Relaxed crystal structures

Y3Sc5O12 (Ia-3d), relaxed in r2SCAN:
{"group": "Ia-3d", "cell": {"a": 12.775}, "sites": [["Y", "24c", 0.125, 0, 0.25], ["Sc", "16a", 0, 0, 0], ["Sc", "24d", 0.375, 0, 0.25], ["O", "96h", 0.0241, 0.0604, 0.6521]]}

Y3Al5O12 (Ia-3d), relaxed in PBEsol:
{"group": "Ia-3d", "cell": {"a": 11.992}, "sites": [["Y", "24c", 0.125, 0, 0.25], ["Al", "16a", 0, 0, 0], ["Al", "24d", 0.375, 0, 0.25], ["O", "96h", 0.0301, 0.0513, 0.649]]}
